Relaxed surfaces of Pb16Zr12OsTi3O48 (P1)

Miller indices refer to the conventional cell with roughly a = 10.2 Å, b = 13.0 Å, c = 10.3 Å, alpha = 105.0°, beta = 69.3°, gamma = 75.5°. A slab's termination, or an adsorbate's site, needn't be the most stable one. Unless it was free, the lattice is the bulk crystal's, which may come from another functional.

A (101) slab (96 O, 2 Os, 32 Pb, 6 Ti and 24 Zr atoms, net moment 4 μB), relaxed in r2SCAN with the first 79 atoms held:
160
Lattice="11.651 0 0 5.836 11.5875 0 0 0 31.6631" pbc="T T F"
O 9.028 5.883 11.722
Ti 3.137 5.809 13.418
Ti 8.971 5.804 13.491
Zr 8.933 0.048 13.601
Zr 6.068 2.963 13.557
Zr 11.854 2.968 13.618
O 13.613 4.29 13.647
Zr 6.078 8.663 13.562
Zr 11.882 8.655 13.605
O 13.651 9.895 13.616
O 10.752 10.339 13.641
Zr 8.951 11.578 13.6
O 7.735 4.336 13.746
O 7.793 9.911 13.707
O 16.531 10.276 13.667
O 7.452 1.383 13.796
O 1.729 1.465 13.846
O 4.693 4.519 13.76
O 10.506 4.53 13.761
O 13.484 7.128 13.801
O 4.6 7.215 13.824
O 4.625 1.54 13.896
O 10.508 1.467 13.866
O 7.609 7.098 13.907
O 10.387 7.243 13.858
Pb 11.622 0.017 15.447
Pb 5.825 0.11 15.439
Pb 3.015 3.059 15.366
Pb 5.845 5.82 15.398
Pb 14.644 8.543 15.384
Pb 8.76 8.459 15.496
Pb 8.771 3.296 15.614
Pb 11.559 5.822 15.557
O 12.149 8.711 15.738
O 6.258 3.075 15.76
O 12.099 3.137 15.763
O 6.258 8.684 15.771
O 15.048 11.411 15.754
O 9.232 11.46 15.758
O 3.299 5.728 15.892
O 9.188 5.654 15.947
Ti 3.213 5.793 17.664
Zr 3.179 0.001 17.755
Zr 9.004 0.005 17.761
O 10.702 1.322 17.847
Zr 11.937 2.922 17.773
Zr 6.106 2.96 17.771
Zr 6.12 8.644 17.785
Zr 11.949 8.691 17.765
O 4.836 1.368 17.914
O 1.953 1.629 17.902
O 7.726 1.571 17.935
Os 9.096 5.804 17.949
O 10.655 7.102 17.862
O 7.773 7.218 17.915
O 7.654 4.389 18.016
O 10.482 4.388 18.027
O 4.729 7.097 17.992
O 13.599 7.208 17.969
O 4.616 4.386 18.08
O 13.506 4.466 18.078
O 7.658 10.086 18.085
O 13.523 10.063 18.066
O 16.406 10.105 18.101
O 10.603 10.155 18.06
Pb 3.038 3.005 19.591
Pb 12.021 5.867 19.567
Pb 14.71 8.607 19.608
Pb 0.016 0.004 19.701
Pb 5.835 0.051 19.687
Pb 8.746 2.939 19.719
Pb 5.89 5.803 19.652
Pb 8.791 8.728 19.768
O 12.129 2.902 19.942
O 3.451 0.08 19.967
O 9.28 0.144 19.97
O 6.295 2.879 19.981
O 6.361 8.464 19.974
O 12.191 8.46 19.955
O 8.985 5.762 7.378
O 3.148 5.791 7.647
Ti 8.977 5.797 8.995
O 4.636 1.451 9.184
O 7.634 1.61 9.294
Os 3.166 5.823 9.402
O 10.436 10.102 9.431
O 13.395 10.122 9.434
O 10.539 1.396 9.467
Zr 6.027 2.852 9.503
O 4.66 7.239 9.541
O 7.608 7.238 9.527
Zr 6.094 8.685 9.516
Zr 11.913 8.699 9.499
O 7.51 10.211 9.494
Zr 3.231 0.041 9.571
Zr 8.897 0.078 9.58
O 1.725 1.478 9.576
Zr 11.912 2.931 9.557
O 4.653 4.388 9.621
O 7.547 4.433 9.621
O 10.38 4.385 9.598
O 13.327 4.411 9.622
O 10.423 7.191 9.569
O 13.341 7.24 9.598
O 16.289 10.167 9.583
Pb 0.176 0.003 11.02
Pb 6.131 5.796 10.984
Pb 11.74 5.815 11.042
Pb 8.928 3.274 11.087
Pb 8.978 8.344 11.081
Pb 14.8 8.525 11.074
Pb 3.089 3.27 11.207
O 3.456 0.098 11.544
O 8.933 0.108 11.527
O 6.052 2.751 11.503
O 11.891 2.92 11.54
O 6.159 8.629 11.502
O 11.893 8.79 11.511
O 3.199 5.823 11.612
Pb 11.766 11.412 11.559
O 3.279 5.929 20.041
O 9.076 5.942 19.977
Ti 9.078 5.822 21.742
Ti 3.241 5.814 21.794
O 8.029 9.716 21.906
O 13.856 9.715 21.937
O 10.953 10.424 21.911
O 16.782 10.426 21.906
Zr 11.896 2.916 21.996
O 2.304 4.179 22.012
O 8.129 4.176 21.979
Zr 6.079 8.624 22.022
Zr 11.928 8.633 21.985
Zr 9.046 11.542 21.999
Zr 14.864 11.51 21.99
Zr 6.064 2.899 22.052
O 4.912 4.701 22.142
O 10.718 4.707 22.121
O 10.321 7.334 22.245
O 7.578 1.373 22.344
O 4.568 1.612 22.292
O 10.402 1.628 22.261
O 4.504 7.314 22.293
O 1.733 1.368 22.362
O 7.538 6.832 22.403
O 13.341 6.832 22.406
Pb 8.744 2.85 23.772
Pb 2.85 2.853 23.808
Pb 6.045 5.707 23.836
Pb 11.828 5.719 23.821
O 6.526 3.459 23.972
O 12.311 3.465 23.955
Pb 8.712 8.81 23.994
Pb 14.508 8.838 24.016
O 6.408 9.076 24.015
O 12.209 9.06 24.021
O 9.329 11.03 24.021
O 15.171 11.058 24.027
Pb 5.772 11.296 24.056
Pb 11.586 11.264 24.066

A (101) slab (96 O, 2 Os, 32 Pb, 6 Ti and 24 Zr atoms, net moment 3.5 μB), relaxed in r2SCAN with the first 79 atoms held:
160
Lattice="11.651 0 0 5.836 11.5875 0 0 0 31.6818" pbc="T T F"
O 9.188 5.654 11.725
Ti 3.213 5.793 13.442
Zr 3.179 0.001 13.533
Zr 9.004 0.005 13.539
Zr 6.106 2.96 13.55
Zr 11.949 8.691 13.543
O 10.702 1.322 13.625
Zr 11.937 2.922 13.551
O 10.655 7.102 13.641
Zr 6.12 8.644 13.563
O 4.836 1.368 13.693
O 1.953 1.629 13.68
O 7.726 1.571 13.713
Os 9.096 5.804 13.728
O 7.773 7.218 13.693
O 13.599 7.208 13.747
O 7.654 4.389 13.794
O 10.482 4.388 13.805
O 4.729 7.097 13.77
O 13.523 10.063 13.845
O 10.603 10.155 13.838
O 4.616 4.386 13.859
O 13.506 4.466 13.856
O 7.658 10.086 13.863
O 16.406 10.105 13.879
Pb 12.021 5.867 15.346
Pb 3.038 3.005 15.369
Pb 5.89 5.803 15.43
Pb 14.71 8.607 15.387
Pb 0.016 0.004 15.479
Pb 5.835 0.051 15.465
Pb 8.746 2.939 15.498
Pb 8.791 8.728 15.546
O 3.451 0.08 15.745
O 9.28 0.144 15.749
O 12.129 2.902 15.72
O 12.191 8.46 15.733
O 6.295 2.879 15.759
O 9.114 5.865 15.79
O 6.361 8.464 15.753
O 3.304 5.871 15.892
Ti 9.063 5.796 17.589
Zr 11.995 2.95 17.727
Ti 3.246 5.791 17.661
Zr 12.005 8.65 17.732
Zr 3.209 0.035 17.771
Zr 6.13 2.955 17.789
O 7.889 4.277 17.817
Zr 6.158 8.642 17.775
O 7.927 9.882 17.787
O 10.807 10.263 17.838
O 16.678 10.326 17.811
Zr 14.877 11.565 17.771
O 13.661 4.323 17.916
O 4.782 4.517 17.931
O 10.62 4.507 17.93
O 13.72 9.898 17.878
O 1.728 1.37 17.967
O 4.784 1.455 18.036
O 7.655 1.452 18.016
O 7.76 7.115 17.972
O 4.663 7.23 18.028
O 10.526 7.202 17.995
O 10.552 1.527 18.067
O 13.535 7.085 18.078
Pb 8.942 3.046 19.536
Pb 5.898 0.004 19.618
Pb 0.101 0.097 19.609
Pb 11.772 5.807 19.569
Pb 8.92 8.53 19.555
Pb 5.835 5.809 19.727
Pb 14.687 8.446 19.666
Pb 3.047 3.283 19.784
O 6.375 3.124 19.933
O 12.185 3.062 19.931
O 6.425 8.698 19.908
O 12.184 8.671 19.941
O 9.323 11.399 19.924
O 15.159 11.447 19.929
O 9.008 5.836 7.417
Ti 9.025 5.779 9.039
O 7.607 10.074 8.992
O 10.546 1.396 9.12
O 7.489 1.344 9.381
O 16.267 10.019 9.381
O 10.633 10.21 9.363
Zr 9.119 0.041 9.492
O 4.635 1.444 9.53
O 1.81 1.481 9.459
Zr 6.145 2.918 9.5
Zr 11.896 2.886 9.464
O 13.413 4.307 9.539
O 4.615 4.377 9.488
O 7.604 4.376 9.549
O 13.534 7.215 9.463
Zr 11.932 8.62 9.516
Zr 6.206 8.736 9.518
O 13.46 10.096 9.519
Zr 8.939 11.453 9.511
O 10.442 4.364 9.594
O 10.49 7.147 9.614
O 4.746 7.186 9.648
Ti 3.158 5.753 9.653
O 7.641 7.16 9.706
Pb 11.913 11.573 10.904
Pb 3.16 2.911 10.958
Pb 6.107 5.814 11.034
Pb 14.882 8.584 10.957
Pb 11.63 5.746 11.198
Pb 8.928 3.401 11.344
Pb 8.988 8.07 11.446
O 9.316 0.02 11.469
O 11.88 2.723 11.46
O 6.167 2.924 11.456
O 12.003 8.681 11.463
O 6.274 8.897 11.499
O 8.912 11.411 11.469
Pb 0.149 0.159 11.578
O 3.249 5.752 11.603
O 9.179 5.68 19.93
O 3.396 5.648 20.042
Ti 9.087 5.747 21.708
O 5.181 1.142 21.856
O 10.998 1.136 21.872
O 2.25 1.89 21.896
O 8.068 1.854 21.882
O 5.059 6.873 21.875
O 13.995 7.469 21.854
Zr 9.048 0.013 21.953
Zr 3.269 0.098 21.954
Zr 6.211 2.947 21.977
Zr 11.929 2.93 21.975
Os 3.341 5.826 22.037
O 8.16 7.399 21.972
Zr 6.154 8.749 21.98
Zr 11.961 8.707 22.002
O 4.513 4.221 22.146
O 10.764 6.892 22.13
O 10.361 4.257 22.205
O 13.346 4.767 22.243
O 16.252 9.943 22.231
O 7.584 4.701 22.26
O 10.413 9.934 22.288
O 7.621 10.243 22.331
O 13.367 10.262 22.27
Pb 8.799 8.726 23.717
Pb 11.916 5.865 23.806
Pb 5.966 5.98 23.904
O 3.482 6.171 23.897
O 12.436 8.092 23.928
O 6.451 8.172 23.921
Pb 14.624 8.597 23.916
Pb 5.828 0.292 24.014
Pb 11.608 0.288 24.023
O 3.557 0.539 23.988
O 9.363 0.536 23.977
O 6.436 2.509 23.988
O 12.249 2.519 23.987
Pb 2.902 2.738 24.007
Pb 8.756 2.751 23.954
